Relaxed structures: Pm-3m LaSn3(100) on P213 CoSi(100)

4 cells of LaSn3(100) on 5 of CoSi(100), with [001] along [012]; the film is strained by +2.3% and +2.3% in the plane and −2.3% along its normal. The learned potential PET-MAD placed the film on the substrate, for up to three pairs of terminations. DFT then relaxed up to 6 Å on each side of the interface, with the rest of the substrate held and the rest of the film rigid, and the same atoms of each slab alone.

The interface (60 Co, 12 La, 60 Si and 36 Sn atoms), relaxed in r2SCAN+rVV10:
168
Lattice="4.3759 8.7518 0 -8.7518 4.3759 0 0 0 40.32" pbc="T T F"
Co 0.474 1.757 7.433
Si -1.705 2.561 7.367
Co -3.902 6.132 7.433
Co 0.473 6.132 7.433
Si -6.081 6.937 7.367
Si -1.705 6.937 7.367
Si 2.671 6.937 7.367
Co -3.902 10.508 7.433
Co 0.474 10.508 7.433
Si -1.705 11.313 7.367
Si -3.958 3.941 8.009
Si 0.418 3.941 8.009
Si -3.958 8.317 8.009
Si 0.418 8.317 8.009
Si -3.958 12.693 8.009
Co -6.108 4.793 8.242
Co -1.732 4.793 8.242
Co -6.108 9.169 8.242
Co -1.732 9.169 8.242
Co 2.644 9.169 8.242
Si -0.408 1.772 9.509
Co -2.637 2.651 9.522
Si -4.784 6.148 9.509
Si -0.408 6.148 9.509
Co -7.013 7.027 9.522
Co -2.637 7.027 9.522
Co 1.739 7.027 9.522
Si -4.784 10.524 9.509
Si -0.408 10.524 9.509
Co -2.637 11.402 9.522
Si -6.983 4.781 10.323
Si -2.607 4.781 10.323
Si 1.769 4.781 10.323
Si -2.607 9.157 10.323
Si 1.769 9.157 10.323
Co -4.836 3.902 10.403
Co -0.46 3.902 10.403
Co -4.836 8.278 10.403
Co -0.46 8.278 10.403
Co 3.916 8.278 10.403
Co 0.455 1.722 11.655
Si -1.78 2.591 11.696
Co -3.921 6.098 11.655
Co 0.455 6.098 11.655
Si -6.156 6.967 11.696
Si -1.78 6.967 11.696
Si 2.596 6.967 11.696
Co -3.921 10.474 11.655
Co 0.455 10.474 11.655
Si -1.78 11.343 11.696
Si -3.966 3.966 12.51
Si 0.41 3.966 12.51
Si -3.966 8.342 12.51
Si 0.41 8.342 12.51
Si -3.966 12.718 12.51
Co -6.108 4.832 12.556
Co -1.732 4.832 12.556
Co -6.108 9.207 12.556
Co -1.732 9.207 12.556
Co 2.644 9.207 12.556
Co -2.644 2.644 13.832
Co -7.019 7.019 13.832
Co -2.644 7.019 13.832
Co 1.732 7.019 13.832
Co -2.644 11.395 13.832
Si -0.41 1.778 13.878
Si -4.786 6.154 13.878
Si -0.41 6.154 13.878
Si -4.786 10.53 13.878
Si -0.41 10.53 13.878
Co -4.84 3.916 14.741
Co -0.448 3.915 14.735
Si -6.968 4.788 14.695
Si -2.606 4.786 14.683
Si 1.783 4.783 14.695
Co -4.831 8.294 14.744
Co -0.456 8.294 14.74
Co 3.925 8.298 14.735
Si -2.6 9.159 14.696
Si 1.775 9.158 14.691
Co 0.474 1.724 16.023
Co -3.931 6.091 16.022
Co 0.468 6.101 16.013
Co -3.915 10.474 16.021
Co 0.445 10.473 16.018
Si -1.771 2.588 16.057
Si -6.134 6.97 16.09
Si -1.78 6.973 16.065
Si 2.613 6.984 16.079
Si -1.779 11.347 16.089
Si -3.999 3.956 16.879
Si 0.404 3.965 16.882
Co -1.734 4.821 16.861
Si -3.983 8.343 16.911
Si 0.398 8.343 16.892
Co -6.091 9.222 16.928
Co -1.741 9.197 16.925
Co 2.634 9.224 16.904
Si -3.946 12.708 16.851
Co -6.105 4.84 16.962
Co -2.681 2.593 18.161
Co -7.027 7.042 18.204
Co -2.685 7.018 18.172
Co 1.717 7.041 18.187
Co -2.652 11.389 18.224
Si -0.389 1.792 18.345
Si -0.48 6.148 18.315
Si -0.445 10.528 18.308
Si -4.773 10.518 18.376
Si -4.828 6.181 18.476
Si -2.693 4.734 18.874
Si 1.689 4.876 18.977
Co 3.88 8.328 18.966
Co -4.87 3.96 19.123
Co -0.504 3.97 19.061
Si -7.078 4.836 19.077
Co -0.48 8.292 19.098
Si -2.635 9.148 19.099
Si 1.702 9.188 19.082
Co -4.886 8.368 19.169
Sn -1.726 2.593 20.916
Sn 0.662 6.795 20.962
La -2.666 6.17 21.289
La 3.958 7.922 21.339
La -0.516 10.197 21.349
La 1.621 3.352 21.441
Sn -5.798 4.644 21.543
Sn -3.992 9.094 21.587
Sn -3.539 3.558 23.556
Sn -0.524 4.769 23.599
Sn 1.618 8.905 23.605
Sn 0.252 1.492 23.686
Sn 2.66 5.798 23.659
Sn -4.885 6.808 23.699
Sn -1.532 7.991 23.716
Sn -2.64 11.338 23.659
Sn -1.611 2.501 26.009
La 1.671 3.595 26.009
Sn -5.987 4.689 26.009
La -2.705 5.783 26.009
Sn 0.577 6.877 26.009
La 3.859 7.971 26.009
Sn -3.799 9.065 26.009
La -0.517 10.159 26.009
Sn 0.577 1.407 28.344
Sn -3.799 3.595 28.344
Sn -0.517 4.689 28.344
Sn 2.765 5.783 28.344
Sn -4.893 6.877 28.344
Sn -1.611 7.971 28.344
Sn 1.671 9.065 28.344
Sn -2.705 11.253 28.344
La 1.664 3.598 30.558
La -2.712 5.786 30.558
La 3.852 7.974 30.558
La -0.524 10.162 30.558
Sn -1.615 2.504 31.005
Sn -5.991 4.692 31.005
Sn 0.573 6.88 31.005
Sn -3.803 9.068 31.005
Sn 0.581 1.42 33.085
Sn -3.795 3.607 33.085
Sn -0.541 4.646 33.089
Sn 2.769 5.795 33.085
Sn -4.917 6.834 33.089
Sn -1.607 7.983 33.085
Sn 1.647 9.022 33.089
Sn -2.729 11.21 33.089

The strained slab of Pm-3m LaSn3(100) alone (12 La and 36 Sn atoms), relaxed in r2SCAN+rVV10:
48
Lattice="4.3759 8.7518 0 -8.7518 4.3759 0 0 0 25.6" pbc="T T F"
Sn -1.618 2.549 6.905
Sn -5.994 4.737 6.905
Sn 0.57 6.925 6.905
Sn -3.806 9.113 6.905
La 1.664 3.644 7.043
La -2.712 5.832 7.043
La 3.852 8.02 7.043
La -0.524 10.208 7.043
Sn 0.571 1.455 9.177
Sn -3.805 3.643 9.177
Sn -0.528 4.73 9.177
Sn 2.758 5.831 9.177
Sn -4.904 6.918 9.177
Sn -1.618 8.019 9.177
Sn 1.66 9.106 9.177
Sn -2.716 11.294 9.177
Sn -1.619 2.546 11.502
La 1.663 3.64 11.502
Sn -5.995 4.734 11.502
La -2.713 5.828 11.502
Sn 0.569 6.922 11.502
La 3.851 8.016 11.502
Sn -3.807 9.11 11.502
La -0.525 10.204 11.502
Sn 0.569 1.452 13.836
Sn -3.807 3.64 13.836
Sn -0.525 4.734 13.836
Sn 2.757 5.828 13.836
Sn -4.901 6.922 13.836
Sn -1.619 8.016 13.836
Sn 1.663 9.11 13.836
Sn -2.713 11.298 13.836
La 1.656 3.643 16.05
La -2.72 5.831 16.05
La 3.844 8.019 16.05
La -0.532 10.207 16.05
Sn -1.623 2.549 16.497
Sn -5.999 4.737 16.497
Sn 0.565 6.925 16.497
Sn -3.811 9.113 16.497
Sn 0.573 1.465 18.578
Sn -3.803 3.652 18.578
Sn -0.549 4.691 18.581
Sn 2.761 5.84 18.578
Sn -4.925 6.879 18.581
Sn -1.615 8.028 18.578
Sn 1.639 9.067 18.581
Sn -2.737 11.255 18.581

The interface (60 Co, 12 La, 60 Si and 36 Sn atoms), relaxed in r2SCAN+rVV10:
168
Lattice="4.3759 8.7518 0 -8.7518 4.3759 0 0 0 38.4" pbc="T T F"
Si -1.705 2.561 6.587
Si -6.081 6.937 6.587
Si -1.705 6.937 6.587
Si 2.671 6.937 6.587
Si -1.705 11.313 6.587
Co 0.474 1.757 6.653
Co -3.902 6.132 6.653
Co 0.473 6.132 6.653
Co -3.902 10.508 6.653
Co 0.474 10.508 6.653
Si -3.958 3.941 7.229
Si 0.418 3.941 7.229
Si -3.958 8.317 7.229
Si 0.418 8.317 7.229
Si -3.958 12.693 7.229
Co -6.108 4.793 7.462
Co -1.732 4.793 7.462
Co -6.108 9.169 7.462
Co -1.732 9.169 7.462
Co 2.644 9.169 7.462
Si -0.408 1.772 8.729
Co -2.637 2.651 8.742
Si -4.784 6.148 8.729
Si -0.408 6.148 8.729
Co -7.013 7.027 8.742
Co -2.637 7.027 8.742
Co 1.739 7.027 8.742
Si -4.784 10.524 8.729
Si -0.408 10.524 8.729
Co -2.637 11.402 8.742
Si -6.983 4.781 9.543
Si -2.607 4.781 9.543
Si 1.769 4.781 9.543
Si -2.607 9.157 9.543
Si 1.769 9.157 9.543
Co -4.836 3.902 9.623
Co -0.46 3.902 9.623
Co -4.836 8.278 9.623
Co -0.46 8.278 9.623
Co 3.916 8.278 9.623
Co 0.455 1.722 10.875
Si -1.78 2.591 10.916
Co -3.921 6.098 10.875
Co 0.455 6.098 10.875
Si -6.156 6.967 10.916
Si -1.78 6.967 10.916
Si 2.596 6.967 10.916
Co -3.921 10.474 10.875
Co 0.455 10.474 10.875
Si -1.78 11.343 10.916
Si -3.966 3.966 11.73
Si 0.41 3.966 11.73
Si -3.966 8.342 11.73
Si 0.41 8.342 11.73
Si -3.966 12.718 11.73
Co -6.108 4.832 11.775
Co -1.732 4.832 11.775
Co -6.108 9.207 11.775
Co -1.732 9.207 11.775
Co 2.644 9.207 11.775
Si -0.41 1.778 13.098
Co -2.644 2.644 13.052
Si -4.786 6.154 13.098
Si -0.41 6.154 13.098
Co -7.019 7.019 13.052
Co -2.644 7.019 13.052
Co 1.732 7.019 13.052
Si -4.786 10.53 13.098
Si -0.41 10.53 13.098
Co -2.644 11.395 13.052
Si -6.971 4.788 13.911
Si -2.596 4.786 13.917
Si 1.776 4.782 13.915
Si -2.602 9.155 13.908
Si 1.778 9.158 13.905
Co -4.825 3.92 13.962
Co -0.454 3.919 13.971
Co -4.834 8.293 13.965
Co -0.459 8.288 13.964
Co 3.921 8.294 13.953
Co 0.464 1.737 15.24
Co -3.921 6.099 15.248
Co -3.925 10.46 15.233
Co 0.466 10.47 15.232
Si -1.772 2.6 15.29
Co 0.459 6.097 15.25
Si -6.141 6.971 15.299
Si -1.782 6.959 15.3
Si 2.608 6.97 15.283
Si -1.773 11.343 15.268
Si -3.977 3.964 16.107
Si 0.402 3.955 16.131
Co -6.108 4.833 16.14
Si -3.99 8.329 16.127
Si 0.393 8.334 16.099
Co -6.117 9.213 16.147
Co -1.728 9.192 16.125
Co 2.635 9.211 16.131
Si -3.97 12.715 16.077
Co -1.743 4.818 16.17
Co -2.658 11.386 17.347
Co -2.665 2.625 17.422
Co -2.679 6.998 17.449
Co 1.708 7.048 17.423
Si -0.376 1.788 17.512
Si -0.434 6.138 17.515
Co -7.007 7.009 17.45
Si -0.428 10.522 17.487
Si -4.795 6.133 17.594
Si -4.801 10.555 17.578
Si 1.699 4.893 18.231
Co 3.863 8.368 18.221
Si -2.674 9.202 18.201
Si 1.693 9.209 18.236
Co -4.884 3.89 18.287
Si -7.069 4.781 18.267
Si -2.727 4.751 18.298
Co -4.901 8.376 18.333
Co -0.458 3.936 18.375
Co -0.481 8.311 18.364
Sn -1.732 2.367 20.029
Sn -1.928 6.633 20.078
Sn 1.147 7.035 20.075
Sn -6.814 7.384 20.094
Sn -0.739 10.165 20.23
Sn -5.55 4.602 20.615
Sn -3.929 9.264 20.574
Sn -4.277 12.392 20.574
La -0.172 4.602 22.481
La 1.952 9.14 22.737
La -4.567 6.869 22.775
La -2.42 11.179 22.906
Sn -3.464 3.622 22.962
Sn -7.895 5.723 22.962
Sn -1.261 7.934 23.049
Sn -5.745 10.166 23.024
Sn -1.314 2.486 25.135
Sn -5.69 4.674 25.135
Sn -2.408 5.768 25.135
Sn 0.874 6.862 25.135
Sn -6.784 7.956 25.135
Sn -3.502 9.05 25.135
Sn -0.22 10.144 25.135
Sn -4.596 12.332 25.135
Sn -3.502 3.58 27.47
La -0.22 4.674 27.47
Sn -7.878 5.768 27.47
La -4.596 6.862 27.47
Sn -1.314 7.956 27.47
La 1.968 9.05 27.47
Sn -5.69 10.144 27.47
La -2.408 11.238 27.47
Sn -1.313 2.49 29.762
Sn -5.689 4.678 29.762
Sn -2.409 5.769 29.762
Sn 0.875 6.866 29.762
Sn -6.785 7.957 29.762
Sn -3.501 9.054 29.762
Sn -0.221 10.145 29.762
Sn -4.597 12.333 29.762
Sn -3.507 3.587 31.948
La -0.226 4.681 31.943
Sn -7.883 5.775 31.948
La -4.602 6.869 31.943
Sn -1.319 7.963 31.948
La 1.962 9.056 31.943
Sn -5.695 10.151 31.948
La -2.414 11.244 31.943

The strained slab of Pm-3m LaSn3(100) alone (12 La and 36 Sn atoms), relaxed in r2SCAN+rVV10:
48
Lattice="4.3759 8.7518 0 -8.7518 4.3759 0 0 0 25.6" pbc="T T F"
Sn -1.055 2.309 6.996
Sn -5.92 4.744 7.015
Sn -2.283 5.955 7.015
Sn 0.644 6.936 7.016
Sn -6.908 7.646 6.991
Sn -3.242 8.873 6.997
Sn -0.344 9.838 6.992
Sn -4.473 12.518 7.014
Sn -7.873 5.723 9.293
Sn -1.309 7.911 9.294
Sn -3.506 3.606 9.372
Sn -5.693 10.17 9.371
La -0.202 4.631 9.511
La -4.612 6.876 9.511
La 1.952 9.064 9.512
La -2.39 11.195 9.512
Sn -1.311 2.461 11.76
Sn -5.687 4.649 11.76
Sn -2.405 5.743 11.76
Sn 0.877 6.837 11.76
Sn -6.781 7.931 11.76
Sn -3.499 9.025 11.76
Sn -0.217 10.119 11.76
Sn -4.593 12.307 11.76
Sn -3.499 3.555 14.095
La -0.217 4.649 14.095
Sn -7.875 5.743 14.095
La -4.593 6.837 14.095
Sn -1.311 7.931 14.095
La 1.971 9.025 14.095
Sn -5.687 10.119 14.095
La -2.405 11.213 14.095
Sn -1.31 2.465 16.387
Sn -5.686 4.653 16.387
Sn -2.406 5.744 16.387
Sn 0.878 6.841 16.387
Sn -6.782 7.932 16.387
Sn -3.498 9.029 16.387
Sn -0.218 10.12 16.387
Sn -4.594 12.308 16.387
Sn -3.504 3.562 18.573
La -0.223 4.656 18.568
Sn -7.88 5.75 18.573
La -4.599 6.844 18.568
Sn -1.316 7.938 18.573
La 1.965 9.032 18.568
Sn -5.692 10.126 18.573
La -2.411 11.22 18.568
